Relaxed structures: Fm-3m NdTe(100) on Cmcm TiSi2(010)

5 cells of NdTe(100) on 8 of TiSi2(010), with [031] along [10-1]; the film is strained by +0.6% and −0.6% in the plane and +0.2% along its normal. The learned potential PET-MAD placed the film on the substrate, for up to three pairs of terminations. DFT then relaxed up to 6 Å on each side of the interface, with the rest of the substrate held and the rest of the film rigid, and the same atoms of each slab alone.

The interface (20 Nd, 64 Si, 20 Te and 32 Ti atoms), relaxed in r2SCAN+rVV10:
136
Lattice="7.0448 7.1268 0 -7.0448 7.1268 0 0 0 38.4" pbc="T T F"
Ti -0.003 0.891 6.838
Ti -3.526 4.454 6.838
Ti -0.003 4.454 6.838
Ti 3.519 4.454 6.838
Ti -3.526 8.017 6.838
Ti -0.003 8.017 6.838
Ti 3.519 8.017 6.838
Ti -0.003 11.581 6.838
Si -1.764 2.673 7.02
Si 1.758 2.673 7.02
Si -5.287 6.236 7.02
Si -1.764 6.236 7.02
Si 1.758 6.236 7.02
Si 5.28 6.236 7.02
Si -1.764 9.8 7.02
Si 1.758 9.8 7.02
Si -1.762 4.453 8.749
Si 1.76 4.453 8.749
Si -5.284 8.016 8.749
Si -1.762 8.016 8.749
Si 1.76 8.016 8.749
Si 5.283 8.016 8.749
Si -1.762 11.579 8.749
Si 1.76 11.579 8.749
Ti 0.001 2.67 9.417
Ti -3.522 6.234 9.417
Ti 0.001 6.234 9.417
Ti 3.523 6.234 9.417
Ti -3.522 9.797 9.417
Ti 0.001 9.797 9.417
Ti 3.523 9.797 9.417
Ti 0.001 13.361 9.417
Si 0 0.891 11.37
Si -1.761 2.673 11.378
Si 1.761 2.673 11.378
Si -3.522 4.454 11.37
Si 0 4.454 11.37
Si 3.522 4.454 11.37
Si -5.284 6.236 11.378
Si -1.761 6.236 11.378
Si 1.761 6.236 11.378
Si 5.284 6.236 11.378
Si -3.522 8.018 11.37
Si 0 8.018 11.37
Si 3.522 8.018 11.37
Si -1.761 9.799 11.378
Si 1.761 9.799 11.378
Si 0 11.581 11.37
Ti -1.761 4.454 13.357
Ti 1.761 4.454 13.357
Ti -5.284 8.018 13.357
Ti -1.761 8.018 13.357
Ti 1.761 8.018 13.357
Ti 5.284 8.018 13.357
Ti -1.761 11.581 13.357
Ti 1.761 11.581 13.357
Si -0.007 2.681 13.96
Si -3.515 6.239 13.974
Si -0.006 6.233 13.976
Si 3.524 6.236 13.955
Si -3.515 9.792 13.957
Si -0.002 9.792 13.96
Si 3.526 9.808 13.96
Si -0.001 13.363 13.956
Si -0.001 0.895 15.564
Si -3.526 4.467 15.591
Si -0.006 4.45 15.596
Si 3.526 4.45 15.562
Si -3.513 8.023 15.594
Si 0.008 8.007 15.591
Si 3.522 8.017 15.559
Si 0.003 11.583 15.559
Ti -1.778 2.677 16.125
Ti 1.763 2.674 16.061
Ti 1.767 6.217 16.118
Ti 5.285 6.236 16.119
Ti -5.285 6.256 16.117
Ti -1.739 9.796 16.123
Ti 1.764 9.801 16.058
Ti -1.758 6.238 16.203
Si 1.832 8.025 18.033
Si 1.699 11.578 18.04
Si 0 2.605 18.076
Si 1.76 4.406 18.148
Si -5.274 8.067 18.143
Si -3.518 9.864 18.072
Si 3.525 6.193 18.21
Si 5.233 8.015 18.184
Si 0.054 9.791 18.172
Si 3.474 9.813 18.175
Si -1.709 11.583 18.192
Si 0.006 13.407 18.207
Si -1.812 4.431 18.266
Si 0.029 6.179 18.283
Si -3.541 6.3 18.275
Si -1.701 8.047 18.262
Nd -0.183 3.68 20.732
Nd -4.296 4.669 20.716
Nd 0.834 7.825 20.719
Nd -3.275 8.845 20.744
Nd 5.312 6.252 20.759
Te 2.566 4.845 21.73
Te -6.024 7.667 21.729
Te 3.937 9.042 21.734
Te -0.339 10.59 21.734
Te -1.733 6.256 21.826
Te -0.306 3.409 24.839
Te -4.529 4.835 24.838
Nd 2.515 4.829 24.841
Te 5.332 6.258 24.843
Nd -5.941 7.689 24.838
Te 1.104 7.682 24.838
Te -3.12 9.108 24.837
Nd 3.919 9.109 24.842
Nd -0.298 10.535 24.842
Nd -1.712 6.259 24.915
Te 2.516 4.834 27.974
Te -1.711 6.26 27.974
Te -5.938 7.685 27.974
Te 3.924 9.11 27.974
Te -0.302 10.536 27.974
Nd -0.304 3.41 28.16
Nd -4.531 4.835 28.16
Nd 5.332 6.26 28.16
Nd 1.105 7.686 28.16
Nd -3.122 9.111 28.16
Nd 2.518 4.837 31.067
Nd -1.709 6.263 31.067
Nd -5.936 7.688 31.067
Nd 3.927 9.114 31.067
Nd -0.3 10.539 31.067
Te -0.3 3.41 31.522
Te -4.527 4.836 31.522
Te 5.336 6.261 31.522
Te 1.109 7.686 31.522
Te -3.118 9.112 31.522

The strained slab of Fm-3m NdTe(100) alone (20 Nd and 20 Te atoms), relaxed in r2SCAN+rVV10:
40
Lattice="7.0448 7.1268 0 -7.0448 7.1268 0 0 0 24" pbc="T T F"
Te 2.539 4.835 6.97
Te -1.689 6.261 6.968
Te -5.916 7.687 6.968
Te 3.947 9.112 6.971
Te -0.28 10.537 6.97
Nd -0.279 3.41 7.514
Nd -4.506 4.836 7.514
Nd 5.357 6.261 7.515
Nd 1.129 7.686 7.515
Nd -3.097 9.111 7.514
Nd 2.536 4.837 10.206
Nd -1.691 6.263 10.204
Nd -5.917 7.687 10.205
Nd 3.945 9.113 10.207
Nd -0.282 10.538 10.206
Te -0.282 3.411 10.569
Te -4.509 4.837 10.569
Te 5.354 6.262 10.569
Te 1.127 7.687 10.569
Te -3.1 9.113 10.569
Te 2.536 4.838 13.542
Te -1.691 6.263 13.542
Te -5.918 7.689 13.542
Te 3.945 9.114 13.542
Te -0.282 10.539 13.542
Nd -0.284 3.413 13.727
Nd -4.511 4.839 13.727
Nd 5.352 6.264 13.727
Nd 1.125 7.689 13.727
Nd -3.102 9.115 13.727
Nd 2.538 4.841 16.635
Nd -1.689 6.266 16.635
Nd -5.916 7.692 16.635
Nd 3.947 9.117 16.635
Nd -0.28 10.542 16.635
Te -0.28 3.414 17.09
Te -4.507 4.839 17.09
Te 5.356 6.265 17.09
Te 1.129 7.69 17.09
Te -3.098 9.116 17.09

The interface (20 Nd, 64 Si, 20 Te and 32 Ti atoms), relaxed in r2SCAN+rVV10:
136
Lattice="7.0448 7.1268 0 -7.0448 7.1268 0 0 0 38.4" pbc="T T F"
Si -1.76 4.452 6.666
Si 1.762 4.452 6.666
Si -5.283 8.015 6.666
Si -1.76 8.015 6.666
Si 1.762 8.015 6.666
Si 5.284 8.015 6.666
Si -1.761 11.579 6.666
Si 1.762 11.579 6.666
Ti 0 2.671 7.256
Ti -3.522 6.235 7.256
Ti 0 6.235 7.256
Ti 3.522 6.235 7.256
Ti -3.522 9.798 7.256
Ti 0 9.798 7.256
Ti 3.522 9.798 7.256
Ti 0 13.361 7.256
Si 0.002 0.893 9.208
Si -1.76 2.675 9.23
Si 1.763 2.675 9.23
Si -3.52 4.457 9.208
Si 0.002 4.457 9.208
Si 3.524 4.457 9.208
Si -5.282 6.238 9.23
Si -1.76 6.238 9.23
Si 1.763 6.238 9.23
Si 5.285 6.238 9.23
Si -3.52 8.02 9.208
Si 0.002 8.02 9.208
Si 3.525 8.02 9.208
Si -1.76 9.801 9.23
Si 1.763 9.802 9.23
Si 0.002 11.583 9.208
Ti -1.761 4.454 11.226
Ti 1.761 4.454 11.226
Ti -5.284 8.018 11.226
Ti -1.761 8.018 11.226
Ti 1.761 8.018 11.226
Ti 5.284 8.018 11.226
Ti -1.761 11.581 11.226
Ti 1.761 11.581 11.226
Si 0 2.673 11.798
Si -3.522 6.236 11.798
Si 0 6.236 11.798
Si 3.522 6.236 11.798
Si -3.522 9.799 11.798
Si 0 9.799 11.798
Si 3.522 9.799 11.798
Si 0 13.363 11.798
Si 0 0.891 13.374
Si -3.522 4.454 13.374
Si 0 4.454 13.374
Si 3.522 4.454 13.374
Si -3.522 8.018 13.374
Si 0 8.018 13.374
Si 3.522 8.018 13.374
Si 0 11.581 13.374
Ti -1.758 2.67 13.948
Ti 5.28 6.238 13.948
Ti 1.759 2.675 13.968
Ti -5.28 6.238 13.951
Ti -1.762 6.236 13.963
Ti 1.763 6.234 13.968
Ti -1.76 9.799 13.963
Ti 1.758 9.797 13.951
Si 0.004 2.673 15.987
Si -1.758 4.44 15.951
Si 1.761 4.454 16.012
Si -3.529 6.232 15.985
Si -0.003 6.232 15.992
Si 3.518 6.234 15.987
Si -5.27 8.012 15.976
Si -1.761 8.017 15.96
Si 1.747 8.022 15.976
Si 5.283 8.017 15.958
Si -3.519 9.803 15.991
Si 0.007 9.803 15.985
Si 3.516 9.79 15.973
Si -1.765 11.594 15.95
Si 1.761 11.581 15.962
Si 0.005 13.372 15.974
Ti 0.026 0.885 17.905
Ti -3.524 4.389 17.9
Ti -0.023 4.45 17.948
Ti 3.545 4.457 17.948
Ti 3.495 8.023 17.904
Ti 0.001 11.647 17.901
Ti -3.559 8.046 17.953
Ti 0.037 7.988 17.953
Si -1.764 6.24 18.194
Si -1.757 9.794 18.185
Si -1.766 2.63 18.504
Si 5.285 6.279 18.509
Si 1.657 2.656 18.881
Si -5.144 6.09 18.95
Si 1.87 6.252 18.894
Si 1.619 9.944 18.948
Nd -2.678 5.852 20.927
Nd -0.866 10.159 20.922
Nd -6.588 7.334 21.13
Nd 3.042 8.667 21.128
Nd 1.751 4.447 21.238
Te -1.149 3.042 21.826
Te 4.651 5.837 21.828
Te 0.201 7.286 21.868
Te -3.75 8.727 21.864
Te 1.75 11.566 22.001
Te 1.748 4.436 24.902
Te -6.705 7.296 24.908
Te 3.158 8.703 24.908
Nd -1.079 3.016 24.968
Te -2.478 5.862 24.968
Nd 4.575 5.857 24.969
Nd 0.335 7.288 24.984
Nd -3.883 8.711 24.982
Te -1.07 10.137 24.968
Nd 1.748 11.562 25.044
Te -1.067 3.012 28.088
Te 4.569 5.863 28.088
Te 0.342 7.288 28.088
Te -3.885 8.714 28.088
Te 1.751 11.565 28.088
Nd 1.749 4.438 28.273
Nd -2.478 5.864 28.273
Nd -6.705 7.289 28.273
Nd 3.158 8.714 28.273
Nd -1.069 10.14 28.273
Nd -1.065 3.015 31.181
Nd 4.571 5.866 31.181
Nd 0.344 7.291 31.181
Nd -3.883 8.717 31.181
Nd 1.753 11.568 31.181
Te 1.753 4.439 31.636
Te -2.474 5.864 31.636
Te -6.701 7.29 31.636
Te 3.162 8.715 31.636
Te -1.065 10.141 31.636

The interface (20 Nd, 64 Si, 20 Te and 32 Ti atoms), relaxed in r2SCAN+rVV10:
136
Lattice="7.0448 7.1268 0 -7.0448 7.1268 0 0 0 38.4" pbc="T T F"
Si -0.005 0.892 7.216
Si -1.763 2.679 7.232
Si 1.759 2.679 7.232
Si -3.527 4.456 7.216
Si -0.004 4.456 7.216
Si 3.518 4.456 7.216
Si -5.285 6.242 7.232
Si -1.763 6.242 7.232
Si 1.759 6.242 7.232
Si 5.282 6.242 7.232
Si -3.527 8.019 7.216
Si -0.005 8.019 7.216
Si 3.518 8.019 7.216
Si -1.763 9.806 7.232
Si 1.759 9.806 7.232
Si -0.005 11.583 7.216
Ti -1.764 4.455 9.246
Ti 1.759 4.455 9.246
Ti -5.286 8.019 9.246
Ti -1.764 8.019 9.246
Ti 1.759 8.019 9.246
Ti 5.281 8.019 9.246
Ti -1.764 11.582 9.246
Ti 1.759 11.582 9.246
Si -0.003 2.674 9.733
Si -3.525 6.238 9.733
Si -0.003 6.238 9.733
Si 3.52 6.238 9.733
Si -3.525 9.801 9.733
Si -0.003 9.801 9.733
Si 3.52 9.801 9.733
Si -0.003 13.365 9.733
Si 0 0.89 11.351
Si -3.523 4.454 11.351
Si 0 4.454 11.351
Si 3.522 4.454 11.351
Si -3.523 8.017 11.351
Si 0 8.017 11.351
Si 3.522 8.017 11.351
Si 0 11.581 11.351
Ti -1.761 2.673 11.97
Ti 1.761 2.673 11.97
Ti -5.284 6.236 11.97
Ti -1.761 6.236 11.97
Ti 1.761 6.236 11.97
Ti 5.284 6.236 11.97
Ti -1.761 9.799 11.97
Ti 1.761 9.799 11.97
Si 0.003 2.671 13.964
Si -1.768 4.456 13.952
Si 1.769 4.454 13.96
Si -3.525 6.235 13.978
Si -0.002 6.23 13.98
Si 3.522 6.238 13.975
Si -5.272 8.02 13.962
Si -1.76 8.02 13.96
Si 1.753 8.018 13.961
Si 5.278 8.016 13.953
Si -3.508 9.806 13.978
Si -0.002 9.801 13.988
Si 3.509 9.794 13.973
Si -1.755 11.586 13.963
Si 1.757 11.582 13.964
Si 0.003 13.37 13.984
Ti 0.017 0.881 15.932
Ti -0.007 4.455 15.926
Ti 3.549 4.469 15.942
Ti 3.496 8.007 15.93
Ti -3.551 4.453 15.95
Ti -3.497 8.018 15.957
Ti -0.017 8.03 15.968
Ti 0.009 11.579 15.974
Si -1.796 2.628 16.512
Si 1.817 2.697 16.571
Si -1.764 6.239 16.608
Si 1.743 6.248 16.625
Si 5.296 6.236 16.627
Si -5.269 6.234 16.664
Si -1.755 9.841 16.692
Si 1.735 9.776 16.679
Si -1.807 4.348 18.16
Si 5.375 7.999 18.238
Si 1.701 4.532 18.284
Si 1.641 7.965 18.32
Si -5.169 8.065 18.297
Si -1.852 8.072 18.28
Si 1.811 11.519 18.313
Si -1.704 11.67 18.329
Ti 0.023 2.663 18.351
Ti -3.475 6.175 18.621
Ti -0.155 6.175 18.638
Ti 3.554 9.653 18.628
Ti 3.531 6.31 18.675
Ti -3.565 9.97 18.676
Ti 0.122 13.42 18.701
Ti -0.034 9.808 18.815
Nd -0.239 2.605 21.182
Te -1.591 5.476 21.231
Te 4.01 8.288 21.238
Nd 1.29 6.857 21.327
Nd -2.93 8.238 21.281
Nd 2.506 11.236 21.253
Nd -1.661 12.35 21.273
Te 2.628 3.861 21.398
Te -5.987 6.87 21.418
Te -0.145 9.634 21.562
Nd -1.63 5.413 24.444
Te -0.244 2.539 24.453
Nd 2.606 3.944 24.502
Nd -5.874 6.794 24.51
Nd 3.975 8.237 24.45
Te 2.613 11.092 24.548
Te 1.186 6.795 24.574
Te -3.057 8.23 24.564
Nd -0.223 9.671 24.581
Te -1.648 12.527 24.562
Te 2.587 3.959 27.625
Te -1.64 5.385 27.625
Te -5.867 6.81 27.625
Te 3.996 8.236 27.625
Te -0.231 9.661 27.625
Nd -0.233 2.535 27.811
Nd 1.176 6.811 27.811
Nd -3.05 8.236 27.811
Nd 2.585 11.087 27.811
Nd -1.641 12.512 27.811
Nd 2.589 3.963 30.718
Nd -1.638 5.388 30.718
Nd -5.864 6.813 30.718
Nd 3.998 8.239 30.718
Nd -0.229 9.664 30.718
Te -0.229 2.536 31.173
Te 1.18 6.812 31.173
Te -3.047 8.237 31.173
Te 2.589 11.088 31.173
Te -1.638 12.513 31.173
